Relaxed structures: Fd-3m LiZn(111) on P-3m1 HfS2(0001)

3 cells of LiZn(111) on 4 of HfS2(0001), with [11-2] along [11-20]; the film is strained by −2.5% and −2.5% in the plane and +0.9% along its normal. The learned potential PET-MAD placed the film on the substrate, for up to three pairs of terminations. DFT then relaxed up to 6 Å on each side of the interface, with the rest of the substrate held and the rest of the film rigid, and the same atoms of each slab alone.

The strained slab of Fd-3m LiZn(111) alone (24 Li and 24 Zn atoms), relaxed in r2SCAN+rVV10:
48
Lattice="7.2596 0 0 -3.6298 6.287 0 0 0 26.88" pbc="T T F"
Li 1.843 1.061 6.68
Li -1.786 3.157 6.68
Li 1.843 5.252 6.68
Zn 4.263 1.06 7.881
Zn 0.633 3.155 7.881
Zn -2.997 5.251 7.881
Zn -0.579 1.056 8.439
Zn 3.05 3.152 8.439
Zn -0.579 5.247 8.439
Li 1.844 1.061 9.465
Li -1.786 3.157 9.465
Li 1.844 5.253 9.465
Li 4.266 1.066 10.417
Li 0.637 3.162 10.417
Li -2.993 5.257 10.417
Zn -0.574 1.065 11.19
Zn 3.056 3.161 11.19
Zn -0.574 5.256 11.19
Zn 1.846 1.065 12.114
Zn -1.784 3.16 12.114
Zn 1.846 5.256 12.114
Li 4.265 1.065 13
Li 0.635 3.161 13
Li -2.994 5.256 13
Li -0.574 1.065 13.88
Li 3.056 3.16 13.88
Li -0.574 5.256 13.88
Zn 1.846 1.065 14.766
Zn -1.784 3.16 14.766
Zn 1.846 5.256 14.766
Zn 4.266 1.066 15.669
Zn 0.636 3.161 15.669
Zn -2.994 5.257 15.669
Li -0.574 1.066 16.409
Li 3.056 3.162 16.409
Li -0.574 5.257 16.409
Li 1.846 1.065 17.394
Li -1.783 3.161 17.394
Li 1.846 5.256 17.394
Zn 4.264 1.065 18.395
Zn 0.634 3.161 18.395
Zn -2.995 5.256 18.395
Zn -0.576 1.065 18.908
Zn 3.054 3.16 18.908
Zn -0.576 5.256 18.908
Li 1.84 1.069 20.116
Li -1.79 3.165 20.116
Li 1.84 5.261 20.116
